Relaxed surfaces of ScAuHf2N2 (P63/mmc)

Miller indices refer to the conventional cell with roughly a = 3.2 Å, c = 18.5 Å. A slab's termination, or an adsorbate's site, needn't be the most stable one. Unless it was free, the lattice is the bulk crystal's, which may come from another functional.

A (10-10) slab (8 Au, 16 Hf, 16 N and 8 Sc atoms), relaxed in LDA:
48
Lattice="3.1861 0 0 0 18.7298 0 0 0 28.7961" pbc="T T F"
Au 0 4.682 7.353
Hf 1.593 2.772 8.737
Hf 1.593 6.593 8.737
N 0 1.507 9.37
N 0 7.858 9.37
Sc 1.593 0.168 10.349
Sc 1.593 9.197 10.349
Au 1.593 4.682 10.704
N 0 10.61 11.149
N 0 17.485 11.149
Hf 0 2.51 11.365
Hf 0 6.854 11.365
Hf 1.593 11.751 11.992
Hf 1.593 16.344 11.992
N 1.593 1.309 12.193
N 1.593 8.056 12.193
Au 0 14.047 12.819
Sc 0 0.048 13.05
Sc 0 9.317 13.05
Au 0 4.682 13.264
N 1.593 10.687 13.835
N 1.593 17.408 13.835
Hf 1.593 2.498 14.04
Hf 1.593 6.867 14.04
Hf 0 11.862 14.756
Hf 0 16.232 14.756
N 0 1.322 14.961
N 0 8.043 14.961
Au 1.593 14.047 15.532
Sc 1.593 9.413 15.746
Sc 1.593 18.682 15.746
Au 1.593 4.682 15.977
N 0 10.674 16.604
N 0 17.421 16.604
Hf 0 2.386 16.804
Hf 0 6.979 16.804
Hf 1.593 11.875 17.431
Hf 1.593 16.219 17.431
N 1.593 1.245 17.647
N 1.593 8.12 17.647
Au 0 14.047 18.092
Sc 0 9.533 18.447
Sc 0 18.562 18.447
N 1.593 10.872 19.426
N 1.593 17.223 19.426
Hf 0 12.137 20.059
Hf 0 15.958 20.059
Au 1.593 14.047 21.443

A (10-11) slab (8 Au, 16 Hf, 16 N and 8 Sc atoms), relaxed in LDA with the first 24 atoms held:
48
Lattice="3.1861 0 0 1.593 18.932 0 0 0 28.7831" pbc="T T F"
N 3.186 10.032 12.014
Sc 1.593 18.128 12.277
N 1.593 7.292 12.54
Au 3.186 3.828 12.96
N 3.186 16.691 12.995
Hf 1.593 11.051 13.094
Hf 1.593 1.518 13.549
Sc 3.186 8.461 13.642
Hf 1.593 15.403 13.735
Hf 1.593 5.87 14.19
N 3.186 0.231 14.289
Au 3.186 13.093 14.324
N 1.593 9.63 14.744
Sc 3.186 17.726 15.007
N 3.186 6.889 15.27
Au 1.593 3.426 15.689
N 1.593 16.288 15.725
Hf 3.186 10.649 15.824
Hf 3.186 1.116 16.279
Sc 1.593 8.059 16.372
Hf 3.186 15.001 16.465
Hf 3.186 5.468 16.92
N 3.186 18.761 17.019
Au 1.593 12.691 17.054
Au 3.186 4.682 7.333
Hf 1.593 2.506 8.324
N 3.186 1.166 8.791
Hf 1.593 6.475 8.91
Sc 3.186 18.633 9.596
N 3.186 7.607 9.752
N 1.593 17.132 10.232
Au 1.593 4.195 10.475
Hf 3.186 1.896 10.897
Sc 1.593 8.802 10.979
Hf 3.186 15.94 10.972
Hf 3.186 6.265 11.527
N 1.593 0.59 11.57
Au 1.593 13.713 11.639
N 3.186 9.197 17.441
Sc 1.593 17.307 17.647
N 1.593 6.442 17.95
Hf 1.593 10.266 18.509
N 3.186 15.89 18.503
Sc 3.186 7.683 18.986
Hf 1.593 14.594 19.088
Au 3.186 12.308 19.78
N 1.593 8.744 20.219
Hf 3.186 9.83 21.006

A (0001) slab (2 Au, 4 Hf, 4 N and 2 Sc atoms), relaxed in LDA with the first 5 atoms held:
12
Lattice="3.1861 0 0 -1.593 2.7592 0 0 0 31.5302" pbc="T T F"
Hf 1.593 0.92 12.466
Au 0 0 14.665
Hf 1.593 0.92 16.865
N 0 1.839 18.031
Sc 0 0 19.348
Hf 0 1.839 7.53
N 1.593 0.92 8.682
Sc 0 0 9.973
N 0 1.839 11.318
N 1.593 0.92 20.649
Hf 0 1.839 21.823
Au 0 0 23.896

A (20-21) slab (16 Au, 32 Hf, 32 N and 16 Sc atoms), relaxed in LDA with the first 54 atoms held:
96
Lattice="3.1861 0 0 1.593 37.5612 0 0 0 29.7438" pbc="T T F"
N 1.593 0.976 11.839
Sc 1.593 27.816 11.972
N 3.186 17.095 12.104
N 1.593 7.688 12.333
Au 1.593 32.486 12.316
Hf 3.186 20.885 12.383
Hf 1.593 11.478 12.613
Hf 3.186 25.273 12.706
Sc 1.593 37.156 12.66
Hf 1.593 15.865 12.936
Au 3.186 4.264 13.004
N 3.186 29.062 12.986
N 1.593 19.655 13.215
Sc 3.186 8.934 13.347
N 3.186 35.775 13.48
Au 3.186 13.604 13.691
N 1.593 26.367 13.709
Hf 1.593 2.003 13.759
Sc 3.186 18.274 14.035
Hf 1.593 30.157 13.988
Hf 1.593 6.391 14.082
Hf 1.593 34.545 14.312
N 1.593 10.18 14.362
Au 3.186 22.944 14.379
N 3.186 0.773 14.591
Sc 3.186 27.613 14.723
N 1.593 16.893 14.856
N 3.186 7.485 15.085
Hf 1.593 20.682 15.135
Au 3.186 32.283 15.067
Hf 3.186 11.275 15.364
Sc 3.186 36.953 15.411
Hf 1.593 25.07 15.458
Hf 3.186 15.663 15.688
N 1.593 28.86 15.737
Au 1.593 4.062 15.755
N 3.186 19.452 15.967
Sc 1.593 8.732 16.099
N 1.593 35.572 16.232
Au 1.593 13.401 16.443
Hf 3.186 1.8 16.511
N 3.186 26.165 16.461
Hf 3.186 29.954 16.74
Hf 3.186 6.188 16.834
Sc 1.593 18.071 16.787
N 3.186 9.978 17.113
Au 1.593 22.741 17.131
Hf 3.186 34.342 17.063
N 1.593 0.57 17.343
Sc 1.593 27.411 17.475
N 3.186 16.69 17.608
N 1.593 7.283 17.837
Au 1.593 32.081 17.819
Hf 3.186 20.48 17.887
Au 3.186 4.698 7.346
Hf 1.593 2.583 8.466
Au 3.186 23.361 8.718
Hf 1.593 6.622 8.769
N 3.186 1.283 9.046
N 3.186 7.822 9.537
Hf 1.593 21.217 9.797
Sc 3.186 37.441 9.969
Hf 1.593 25.326 10.093
N 3.186 19.924 10.39
Au 1.593 4.454 10.475
Sc 1.593 9.069 10.668
N 1.593 35.974 10.725
N 3.186 26.525 10.861
Hf 3.186 2.2 11.076
Hf 3.186 6.591 11.396
Sc 1.593 18.529 11.355
Hf 3.186 34.817 11.545
N 3.186 10.413 11.637
Au 1.593 23.138 11.792
Hf 1.593 11.08 18.049
Sc 1.593 36.729 18.074
Hf 3.186 24.889 18.202
Hf 1.593 15.467 18.373
N 3.186 28.626 18.459
N 1.593 19.283 18.698
Sc 3.186 8.6 18.782
Au 3.186 13.217 18.976
N 3.186 35.379 19.03
N 1.593 25.925 19.168
Hf 1.593 29.77 19.442
Sc 3.186 17.813 19.457
Hf 1.593 34.13 19.711
N 1.593 9.863 19.917
Sc 3.186 27.232 20.112
N 1.593 16.41 20.393
Au 3.188 31.903 20.56
Hf 3.186 11.058 20.681
Hf 3.186 15.111 20.978
N 1.593 28.384 21.263
Hf 3.186 29.525 21.966
Au 1.593 12.993 22.092
